Relaxed structures: R3m BaTiO3(11-20) on Fm-3m CaO(100)

3 cells of BaTiO3(11-20) on 6 of CaO(100), with [2-201] along [011]; the film is strained by +3.6% and −2.1% in the plane and −0.2% along its normal. The learned potential PET-MAD placed the film on the substrate, for up to three pairs of terminations. DFT then relaxed up to 6 Å on each side of the interface, with the rest of the substrate held and the rest of the film rigid, and the same atoms of each slab alone.

The interface (21 Ba, 48 Ca, 111 O and 21 Ti atoms), relaxed in r2SCAN+rVV10:
201
Lattice="6.7783 0 0 0 10.1675 0 0 0 51.2" pbc="T T F"
Ca 1.696 1.692 6.541
Ca 5.085 1.692 6.541
Ca 1.696 5.081 6.541
Ca 5.085 5.081 6.541
Ca 1.696 8.47 6.541
Ca 5.085 8.47 6.541
O -0.001 3.386 6.572
O 3.389 3.386 6.572
O -0.001 6.775 6.572
O 3.389 6.775 6.572
O -0.001 10.165 6.572
O 3.389 10.165 6.572
O 1.694 1.694 8.917
O 5.083 1.694 8.917
Ca 0.001 3.388 8.907
Ca 3.39 3.388 8.907
O 1.694 5.084 8.917
O 5.083 5.084 8.917
Ca 0.001 6.777 8.907
Ca 3.39 6.777 8.907
O 1.694 8.473 8.917
O 5.083 8.473 8.917
Ca 0.001 10.166 8.907
Ca 3.39 10.166 8.907
O 0 0 11.299
O 3.389 0 11.299
Ca 1.695 1.695 11.299
Ca 5.084 1.695 11.299
O 0 3.389 11.299
O 3.389 3.389 11.299
Ca 1.695 5.084 11.299
Ca 5.084 5.084 11.299
O 0 6.778 11.299
O 3.389 6.778 11.299
Ca 1.695 8.473 11.299
Ca 5.084 8.473 11.299
Ca 0 0 13.695
Ca 3.389 0 13.695
O 1.695 1.695 13.695
O 5.084 1.695 13.695
Ca 0 3.389 13.695
Ca 3.389 3.389 13.695
O 1.695 5.084 13.695
O 5.084 5.084 13.695
Ca 0 6.778 13.695
Ca 3.389 6.778 13.695
O 1.695 8.473 13.695
O 5.084 8.473 13.695
O 0 0 16.092
O 3.389 0 16.092
Ca 1.695 1.695 16.092
Ca 5.084 1.695 16.092
O 0 3.389 16.092
O 3.389 3.389 16.092
Ca 1.695 5.084 16.092
Ca 5.084 5.084 16.092
O 0 6.778 16.092
O 3.389 6.778 16.092
Ca 1.695 8.473 16.092
Ca 5.084 8.473 16.092
Ca 0 0 18.488
Ca 3.389 0 18.488
O 1.695 1.695 18.488
O 5.084 1.695 18.488
Ca 0 3.389 18.488
Ca 3.389 3.389 18.488
O 1.695 5.084 18.488
O 5.084 5.084 18.488
Ca 0 6.778 18.488
Ca 3.389 6.778 18.488
O 1.695 8.473 18.488
O 5.084 8.473 18.488
Ca 5.083 8.477 20.832
O 3.385 0.003 20.904
O 6.777 0.004 20.863
Ca 1.688 1.702 20.884
Ca 5.074 1.715 20.901
O 3.386 3.381 20.871
O 6.773 3.402 20.915
Ca 1.693 5.079 20.887
Ca 5.092 5.067 20.884
O 0.029 6.766 20.852
O 3.374 6.788 20.878
Ca 1.7 8.478 20.876
Ca 6.737 0.006 23.145
O 5.147 8.43 23.063
O 1.604 1.638 23.182
Ca 3.346 3.382 23.245
O 5.02 5.051 23.23
Ca 3.466 6.82 23.183
Ca 6.769 6.763 23.225
O 1.76 5.136 23.3
O 5.096 1.74 23.37
Ca 0.016 3.424 23.389
O 1.687 8.479 23.423
Ca 3.387 10.156 23.35
O 4.486 9.684 25.43
O 2.717 3.041 25.476
O 6.657 6.329 25.454
O 0.149 3.393 26.175
Ba 2.111 5.445 26.218
Ba 4.803 2.013 26.327
Ba 6.774 8.861 26.418
O 2.145 0.321 26.501
Ti 1.532 2.228 26.5
O 4.302 7.154 26.594
Ti 5.532 5.807 26.7
Ti 3.451 9.08 26.699
O 4.482 4.477 27.763
O 2.088 7.949 27.868
O 6.726 1.079 27.97
O 2.213 2.868 28.072
O 6.616 6.29 28.069
O 4.426 9.674 28.082
Ba 6.769 3.825 29.338
Ti 3.387 3.943 29.296
O 2.28 5.398 29.279
Ti 1.088 7.351 29.35
Ba 2.228 0.492 29.411
Ti 5.661 0.579 29.365
O 4.544 2.038 29.36
Ba 4.445 7.254 29.449
O 6.742 8.781 29.372
O 4.5 4.622 30.686
O 2.21 7.991 30.733
O 6.758 1.219 30.778
O 2.234 2.92 30.8
O 6.755 6.276 30.804
O 4.479 9.665 30.82
O 2.274 0.341 32.185
Ba 4.498 2.173 32.183
Ti 1.114 2.258 32.181
O 0.015 3.73 32.185
Ba 2.239 5.562 32.183
Ti 5.633 5.647 32.181
O 4.534 7.119 32.185
Ti 3.374 9.036 32.181
Ba 6.758 8.951 32.183
O 6.74 1.217 33.604
O 2.22 2.915 33.591
O 4.481 4.606 33.604
O 6.739 6.304 33.591
O 2.221 7.995 33.604
O 4.48 9.693 33.591
Ba 2.239 0.478 35.004
Ti 5.633 0.563 35.002
O 4.534 2.035 35.006
Ba 6.758 3.868 35.004
Ti 3.374 3.953 35.002
O 2.274 5.425 35.006
Ti 1.114 7.342 35.002
Ba 4.498 7.257 35.004
O 0.015 8.814 35.006
O 6.739 1.22 36.412
O 2.221 2.912 36.425
O 4.48 4.61 36.412
O 6.74 6.301 36.425
O 2.22 7.999 36.412
O 4.481 9.69 36.425
O 2.274 0.341 37.827
Ba 4.498 2.173 37.825
Ti 1.114 2.258 37.823
O 0.015 3.73 37.827
Ba 2.239 5.562 37.825
Ti 5.633 5.647 37.823
O 4.534 7.119 37.827
Ti 3.374 9.036 37.823
Ba 6.758 8.951 37.825
O 6.74 1.217 39.246
O 2.22 2.915 39.233
O 4.481 4.606 39.246
O 6.739 6.304 39.233
O 2.221 7.995 39.246
O 4.48 9.693 39.233
Ba 2.222 0.477 40.613
Ba 6.74 3.866 40.613
Ba 4.481 7.255 40.613
Ti 5.639 0.58 40.667
O 4.526 2.035 40.667
Ti 3.38 3.969 40.667
O 2.267 5.425 40.667
Ti 1.121 7.359 40.667
O 0.007 8.814 40.667
O 2.197 2.899 41.951
O 6.716 6.288 41.951
O 4.457 9.677 41.951
O 6.664 1.127 42.144
O 4.405 4.517 42.144
O 2.146 7.906 42.144
O 2.159 0.284 43.438
Ti 1.218 2.32 43.359
O 6.678 3.674 43.438
Ti 5.737 5.709 43.359
O 4.419 7.063 43.438
Ti 3.478 9.098 43.359
Ba 4.487 2.093 43.602
Ba 2.227 5.482 43.602
Ba 6.746 8.871 43.602
O 2.262 2.901 44.629
O 0.002 6.29 44.629
O 4.521 9.679 44.629

The strained slab of R3m BaTiO3(11-20) alone (21 Ba, 63 O and 21 Ti atoms), relaxed in r2SCAN+rVV10:
105
Lattice="6.7783 0 0 0 10.1675 0 0 0 33.6" pbc="T T F"
O 2.271 2.921 7.191
O 0.01 6.309 7.19
O 4.54 9.706 7.194
Ba 4.484 2.09 8.207
Ba 2.222 5.478 8.209
Ba 6.75 8.868 8.21
O 2.172 0.295 8.38
Ti 1.224 2.324 8.449
O 6.688 3.688 8.383
Ti 5.741 5.715 8.449
O 4.426 7.082 8.379
Ti 3.491 9.101 8.447
O 6.664 1.131 9.649
O 4.402 4.524 9.648
O 2.145 7.911 9.653
O 2.192 2.903 9.864
O 6.71 6.294 9.863
O 4.453 9.68 9.866
Ti 5.648 0.59 11.135
O 4.526 2.041 11.129
Ti 3.388 3.979 11.136
O 2.264 5.429 11.131
Ti 1.129 7.369 11.137
O 0.006 8.82 11.132
Ba 2.231 0.479 11.187
Ba 6.748 3.869 11.188
Ba 4.489 7.259 11.189
O 6.759 1.244 12.523
O 4.499 4.633 12.523
O 2.24 8.022 12.525
O 2.238 2.923 12.601
O 6.756 6.311 12.602
O 4.497 9.701 12.602
O 2.284 0.362 13.98
Ba 4.508 2.194 13.978
Ti 1.124 2.279 13.976
O 0.024 3.751 13.98
Ba 2.248 5.583 13.978
Ti 5.643 5.668 13.976
O 4.543 7.14 13.98
Ba 6.767 8.973 13.978
Ti 3.383 9.057 13.976
O 6.75 1.238 15.399
O 2.23 2.936 15.386
O 4.491 4.627 15.399
O 6.749 6.325 15.386
O 2.231 8.016 15.399
O 4.489 9.714 15.386
Ba 2.248 0.5 16.799
Ti 5.643 0.585 16.797
O 4.543 2.056 16.801
Ba 6.767 3.889 16.799
Ti 3.383 3.974 16.797
O 2.284 5.446 16.801
Ba 4.508 7.278 16.799
Ti 1.124 7.363 16.797
O 0.024 8.835 16.801
O 6.749 1.242 18.207
O 2.231 2.933 18.22
O 4.489 4.631 18.207
O 6.75 6.322 18.22
O 2.23 8.02 18.207
O 4.491 9.711 18.22
O 2.284 0.362 19.622
Ba 4.508 2.194 19.62
Ti 1.124 2.279 19.618
O 0.024 3.751 19.622
Ba 2.248 5.583 19.62
Ti 5.643 5.668 19.618
O 4.543 7.14 19.622
Ba 6.767 8.973 19.62
Ti 3.383 9.057 19.618
O 6.75 1.238 21.041
O 2.23 2.936 21.027
O 4.491 4.627 21.041
O 6.749 6.325 21.027
O 2.231 8.016 21.041
O 4.489 9.714 21.027
Ba 2.231 0.498 22.408
Ba 6.75 3.887 22.408
Ba 4.491 7.276 22.408
Ti 5.649 0.601 22.462
O 4.536 2.057 22.462
Ti 3.39 3.99 22.462
O 2.277 5.446 22.462
Ti 1.13 7.38 22.462
O 0.017 8.835 22.462
O 2.207 2.92 23.745
O 6.726 6.309 23.745
O 4.466 9.698 23.745
O 6.674 1.149 23.939
O 4.415 4.538 23.939
O 2.155 7.927 23.939
O 2.169 0.305 25.232
Ti 1.228 2.341 25.153
O 6.688 3.695 25.232
Ti 5.747 5.73 25.153
O 4.429 7.084 25.232
Ti 3.487 9.12 25.153
Ba 4.497 2.114 25.396
Ba 2.237 5.503 25.396
Ba 6.756 8.892 25.396
O 2.271 2.922 26.423
O 0.012 6.311 26.423
O 4.531 9.7 26.423
